Relaxed crystal structures

Ba2Sr3CaMg2Si4O16 (P3m1), relaxed in r2SCAN+rVV10:
{"group": "P3m1", "cell": {"a": 5.456, "c": 13.884}, "sites": [["Ba", "1a", 0, 0, 0], ["Ba", "1a", 0, 0, 0.4973], ["Sr", "1b", "1/3", "2/3", 0.1709], ["Sr", "1b", "1/3", "2/3", 0.6688], ["Sr", "1c", "2/3", "1/3", 0.8283], ["Ca", "1c", "2/3", "1/3", 0.3306], ["Mg", "1a", 0, 0, 0.2506], ["Mg", "1a", 0, 0, 0.7471], ["Si", "1b", "1/3", "2/3", 0.3857], ["Si", "1b", "1/3", "2/3", 0.8847], ["Si", "1c", "2/3", "1/3", 0.1153], ["Si", "1c", "2/3", "1/3", 0.609], ["O", "1b", "1/3", "2/3", 0.5007], ["O", "1b", "1/3", "2/3", 0.9998], ["O", "1c", "2/3", "1/3", -0.0002], ["O", "1c", "2/3", "1/3", 0.4928], ["O", "3d", 0.1746, 0.8254, 0.3382], ["O", "3d", 0.1744, 0.8256, 0.8369], ["O", "3d", 0.8252, 0.1748, 0.1629], ["O", "3d", 0.8251, 0.1749, 0.6573]]}

BaCaAl4Si4O16 (P-3), relaxed in r2SCAN+rVV10:
{"group": "P-3", "cell": {"a": 5.183, "c": 15.197}, "sites": [["Ca", "1a", 0, 0, 0], ["Ba", "1b", 0, 0, 0.5], ["Si", "2d", "1/3", "2/3", 0.1283], ["Al", "2d", "2/3", "1/3", 0.1332], ["O", "2d", "1/3", "2/3", 0.2325], ["O", "2d", "2/3", "1/3", 0.2453], ["Al", "2d", "1/3", "2/3", 0.3442], ["Si", "2d", "2/3", "1/3", 0.3498], ["O", "6g", 0.382, -0.0138, 0.091], ["O", "6g", 0.4231, 0.011, 0.39]]}

RbCaAl3Si5O16 (P3), relaxed in r2SCAN+rVV10:
{"group": "P3", "cell": {"a": 5.198, "c": 15.361}, "sites": [["Ca", "1a", 0, 0, 0.0085], ["Rb", "1a", 0, 0, 0.4893], ["Si", "1b", "1/3", "2/3", 0.1276], ["Al", "1c", "2/3", "1/3", 0.1331], ["O", "1b", "1/3", "2/3", 0.2293], ["O", "1c", "2/3", "1/3", 0.242], ["Al", "1b", "1/3", "2/3", 0.3421], ["Si", "1c", "2/3", "1/3", 0.3471], ["O", "3d", 0.3879, -0.0136, 0.0875], ["O", "3d", 0.4288, 0.0108, 0.3845], ["O", "3d", 0.5339, 0.0013, 0.6236], ["Si", "1c", "2/3", "1/3", 0.6625], ["Si", "1b", "1/3", "2/3", 0.6615], ["O", "1c", "2/3", "1/3", 0.7672], ["O", "1b", "1/3", "2/3", 0.7636], ["Si", "1c", "2/3", "1/3", 0.8734], ["Al", "1b", "1/3", "2/3", 0.8742], ["O", "3d", 0.6244, 0.0177, 0.9083]]}

CaPbAl4Si4O16 (P-3), relaxed in r2SCAN+rVV10:
{"group": "P-3", "cell": {"a": 5.153, "c": 14.943}, "sites": [["Ca", "1a", 0, 0, 0], ["Pb", "1b", 0, 0, 0.5], ["Si", "2d", "1/3", "2/3", 0.1314], ["Al", "2d", "2/3", "1/3", 0.1362], ["O", "2d", "1/3", "2/3", 0.2373], ["O", "2d", "2/3", "1/3", 0.2501], ["Al", "2d", "1/3", "2/3", 0.351], ["Si", "2d", "2/3", "1/3", 0.3562], ["O", "6g", 0.3799, -0.0137, 0.0931], ["O", "6g", 0.4076, 0.012, 0.3959]]}

CaAl4SnSi4O16 (P-3), relaxed in r2SCAN+rVV10:
{"group": "P-3", "cell": {"a": 5.143, "c": 14.862}, "sites": [["Ca", "1a", 0, 0, 0], ["Sn", "1b", 0, 0, 0.5], ["Si", "2d", "1/3", "2/3", 0.1324], ["Al", "2d", "2/3", "1/3", 0.1372], ["O", "2d", "1/3", "2/3", 0.239], ["O", "2d", "2/3", "1/3", 0.2517], ["Al", "2d", "1/3", "2/3", 0.3533], ["Si", "2d", "2/3", "1/3", 0.3583], ["O", "6g", 0.3792, -0.0137, 0.0938], ["O", "6g", 0.4027, 0.0124, 0.398]]}

K2CaSi4O10 (P-1), relaxed in r2SCAN+rVV10:
{"group": "P-1", "cell": {"a": 7.073, "b": 8.38, "c": 10.218, "alpha": 104.25, "beta": 100.5, "gamma": 114.39}, "sites": [["K", "2i", 0.6562, 0.3167, -0.0011], ["K", "2i", 0.7101, 0.6937, 0.426], ["Ca", "2i", 0.2421, 0.7864, 0.4067], ["Si", "2i", 0.38, 0.1203, 0.2598], ["Si", "2i", 0.8148, 0.1441, 0.2523], ["Si", "2i", 0.2248, 0.3865, 0.1877], ["Si", "2i", 0.9064, 0.8127, 0.1396], ["O", "2i", 0.1503, 0.9537, 0.1383], ["O", "2i", 0.7774, 0.9313, 0.181], ["O", "2i", 0.3696, 0.3175, 0.2831], ["O", "2i", 0.968, 0.2745, 0.1775], ["O", "2i", 0.5727, 0.1289, 0.1889], ["O", "2i", 0.4183, 0.0878, 0.4072], ["O", "2i", 0.9087, 0.2243, 0.4198], ["O", "2i", 0.3271, 0.6063, 0.2545], ["O", "2i", 0.9185, 0.6967, 0.2383], ["O", "2i", 0.2391, 0.3266, 0.0262]]}

CsTlCaSi4O10 (P-1), relaxed in r2SCAN+rVV10:
{"group": "P-1", "cell": {"a": 7.064, "b": 8.536, "c": 10.292, "alpha": 107.18, "beta": 99.6, "gamma": 108.38}, "sites": [["Cs", "2i", 0.6258, 0.3273, 0.0068], ["Tl", "2i", 0.7179, 0.6424, 0.4224], ["Ca", "2i", 0.2541, 0.8148, 0.4071], ["Si", "2i", 0.3868, 0.1114, 0.2651], ["Si", "2i", 0.8289, 0.1417, 0.259], ["Si", "2i", 0.193, 0.3812, 0.1963], ["Si", "2i", 0.95, 0.8232, 0.1385], ["O", "2i", 0.1987, 0.924, 0.1556], ["O", "2i", 0.8389, 0.9653, 0.1469], ["O", "2i", 0.3265, 0.2751, 0.2507], ["O", "2i", 0.9661, 0.3124, 0.2256], ["O", "2i", 0.5867, 0.1204, 0.2034], ["O", "2i", 0.4262, 0.1081, 0.4213], ["O", "2i", 0.898, 0.1662, 0.4197], ["O", "2i", 0.3166, 0.5892, 0.2683], ["O", "2i", 0.9243, 0.7296, 0.2498], ["O", "2i", 0.1526, 0.3217, 0.0241]]}

CsTlCaSi4O10 (P-1), relaxed in PBEsol:
{"group": "P-1", "cell": {"a": 7.163, "b": 8.789, "c": 10.368, "alpha": 106.83, "beta": 100.1, "gamma": 110.65}, "sites": [["Cs", "2i", 0.658, 0.3309, 0.004], ["Tl", "2i", 0.7242, 0.6796, 0.4177], ["Ca", "2i", 0.2599, 0.8032, 0.4055], ["Si", "2i", 0.3837, 0.115, 0.2624], ["Si", "2i", 0.8183, 0.1376, 0.26], ["Si", "2i", 0.2071, 0.373, 0.1987], ["Si", "2i", 0.9368, 0.8278, 0.1362], ["O", "2i", 0.1739, 0.9508, 0.1382], ["O", "2i", 0.8035, 0.9448, 0.1686], ["O", "2i", 0.3561, 0.2964, 0.2752], ["O", "2i", 0.9692, 0.2823, 0.2082], ["O", "2i", 0.5805, 0.1235, 0.1985], ["O", "2i", 0.4176, 0.0866, 0.4092], ["O", "2i", 0.8911, 0.1899, 0.4264], ["O", "2i", 0.3086, 0.5816, 0.2676], ["O", "2i", 0.9469, 0.726, 0.2398], ["O", "2i", 0.1901, 0.3106, 0.0292]]}

RbCaAl3Si5O16 (P-1), relaxed in r2SCAN+rVV10:
{"group": "P-1", "cell": {"a": 10.367, "b": 5.176, "c": 15.444, "alpha": 89.85, "beta": 90.1, "gamma": 119.98}, "sites": [["Ca", "2i", 0.2533, 0.003, -0.0007], ["Rb", "2i", 0.2555, -0.0019, 0.4985], ["Si", "2i", 0.4163, 0.6671, 0.1265], ["Si", "2i", 0.9166, 0.6637, 0.128], ["Al", "2i", 0.582, 0.333, 0.1301], ["Al", "2i", 0.085, 0.3318, 0.1288], ["O", "2i", 0.4121, 0.6641, 0.2284], ["O", "2i", 0.9199, 0.6636, 0.2325], ["O", "2i", 0.5865, 0.3406, 0.239], ["O", "2i", 0.0813, 0.3224, 0.2381], ["Al", "2i", 0.4191, 0.6759, 0.3402], ["Si", "2i", 0.9156, 0.6556, 0.3371], ["Si", "2i", 0.584, 0.343, 0.3421], ["Si", "2i", 0.0846, 0.323, 0.3405], ["O", "2i", 0.4407, 0.9865, 0.0881], ["O", "2i", 0.9395, 0.9811, 0.0912], ["O", "2i", 0.2577, 0.3972, 0.0866], ["O", "2i", 0.7579, 0.393, 0.0923], ["O", "2i", 0.5518, 0.6195, 0.0887], ["O", "2i", 0.052, 0.6185, 0.0908], ["O", "2i", 0.4701, 0.0233, 0.3822], ["O", "2i", 0.2435, 0.4291, 0.383], ["O", "2i", 0.5484, 0.5879, 0.3803], ["O", "2i", 0.9688, 0.9849, 0.3759], ["O", "2i", 0.7529, 0.4321, 0.3751], ["O", "2i", 0.0239, 0.5416, 0.3762]]}

TlCaAl3Si5O16 (P-1), relaxed in r2SCAN+rVV10:
{"group": "P-1", "cell": {"a": 10.37, "b": 5.178, "c": 15.388, "alpha": 89.92, "beta": 90.08, "gamma": 119.96}, "sites": [["Ca", "2i", 0.2526, 0.0023, -0.0007], ["Tl", "2i", 0.2644, 0.015, 0.497], ["Si", "2i", 0.4168, 0.6696, 0.1268], ["Si", "2i", 0.9164, 0.6624, 0.1284], ["Al", "2i", 0.5818, 0.3346, 0.1304], ["Al", "2i", 0.0853, 0.331, 0.1292], ["O", "2i", 0.414, 0.6702, 0.2292], ["O", "2i", 0.9188, 0.6601, 0.2331], ["O", "2i", 0.5844, 0.3435, 0.2399], ["O", "2i", 0.0833, 0.3207, 0.2387], ["Al", "2i", 0.4189, 0.6799, 0.3413], ["Si", "2i", 0.9159, 0.6534, 0.3382], ["Si", "2i", 0.5844, 0.3475, 0.3433], ["Si", "2i", 0.0846, 0.3203, 0.3417], ["O", "2i", 0.4406, 0.9881, 0.0883], ["O", "2i", 0.94, 0.9801, 0.0914], ["O", "2i", 0.2585, 0.3986, 0.087], ["O", "2i", 0.7572, 0.3928, 0.0926], ["O", "2i", 0.5522, 0.6218, 0.089], ["O", "2i", 0.0515, 0.6163, 0.091], ["O", "2i", 0.4692, 0.0277, 0.3838], ["O", "2i", 0.2445, 0.4297, 0.3839], ["O", "2i", 0.5487, 0.5927, 0.3823], ["O", "2i", 0.9703, 0.9827, 0.3765], ["O", "2i", 0.7522, 0.433, 0.3759], ["O", "2i", 0.0229, 0.5367, 0.3765]]}

CaInAl3Si5O16 (P-1), relaxed in r2SCAN+rVV10:
{"group": "P-1", "cell": {"a": 10.358, "b": 5.176, "c": 15.368, "alpha": 90.05, "beta": 90.04, "gamma": 119.92}, "sites": [["Ca", "2i", 0.252, 0.0017, -0.0007], ["In", "2i", 0.2717, 0.0313, 0.4953], ["Si", "2i", 0.4173, 0.6723, 0.127], ["Si", "2i", 0.9163, 0.6619, 0.1287], ["Al", "2i", 0.5816, 0.3365, 0.1307], ["Al", "2i", 0.0856, 0.3307, 0.1295], ["O", "2i", 0.4156, 0.6766, 0.2296], ["O", "2i", 0.9181, 0.6579, 0.2334], ["O", "2i", 0.5829, 0.3478, 0.2404], ["O", "2i", 0.085, 0.3197, 0.2391], ["Al", "2i", 0.4191, 0.6852, 0.3417], ["Si", "2i", 0.9161, 0.652, 0.3388], ["Si", "2i", 0.5846, 0.3527, 0.3439], ["Si", "2i", 0.085, 0.3188, 0.3423], ["O", "2i", 0.4404, 0.99, 0.0884], ["O", "2i", 0.9403, 0.9797, 0.0916], ["O", "2i", 0.2592, 0.3999, 0.0873], ["O", "2i", 0.7568, 0.3926, 0.0928], ["O", "2i", 0.5529, 0.6246, 0.0891], ["O", "2i", 0.0513, 0.6152, 0.0912], ["O", "2i", 0.467, 0.0333, 0.3846], ["O", "2i", 0.2458, 0.4291, 0.3843], ["O", "2i", 0.55, 0.6002, 0.3837], ["O", "2i", 0.9711, 0.9819, 0.3767], ["O", "2i", 0.7515, 0.4334, 0.3761], ["O", "2i", 0.023, 0.535, 0.3765]]}

TlCaAl3Si5O16 (P-1), relaxed in r2SCAN+rVV10:
{"group": "P-1", "cell": {"a": 8.602, "b": 9.409, "c": 8.664, "alpha": 90.62, "beta": 84.25, "gamma": 83.99}, "sites": [["Ca", "2i", 0.2316, 0.0094, 0.0909], ["Tl", "2i", 0.6875, 0.6069, 0.5956], ["Si", "2i", 0.8954, 0.2993, 0.9261], ["Al", "2i", 0.387, 0.8033, 0.4253], ["Al", "2i", 0.8915, 0.9399, 0.2767], ["Si", "2i", 0.3922, 0.4412, 0.7751], ["Al", "2i", 0.5338, 0.2947, 0.0464], ["Si", "2i", 0.0174, 0.8023, 0.5609], ["Si", "2i", 0.5324, 0.0477, 0.2606], ["Si", "2i", 0.0475, 0.5365, 0.7648], ["O", "2i", 0.0023, 0.1482, 0.8883], ["O", "2i", 0.4883, 0.6385, 0.3624], ["O", "2i", 0.4618, 0.1377, 0.1174], ["O", "2i", 0.9966, 0.6409, 0.6278], ["O", "2i", 0.7197, 0.252, 0.9424], ["O", "2i", 0.1891, 0.7999, 0.4723], ["O", "2i", 0.7132, 0.9878, 0.1979], ["O", "2i", 0.216, 0.4474, 0.7157], ["O", "2i", 0.9195, 0.421, 0.7949], ["O", "2i", 0.412, 0.9257, 0.2755], ["O", "2i", 0.884, 0.842, 0.4452], ["O", "2i", 0.3886, 0.3639, 0.9383], ["O", "2i", 0.9472, 0.3649, 0.0836], ["O", "2i", 0.4764, 0.8581, 0.5837], ["O", "2i", 1.0082, 0.0847, 0.2902], ["O", "2i", 0.4338, 0.6028, 0.795]]}
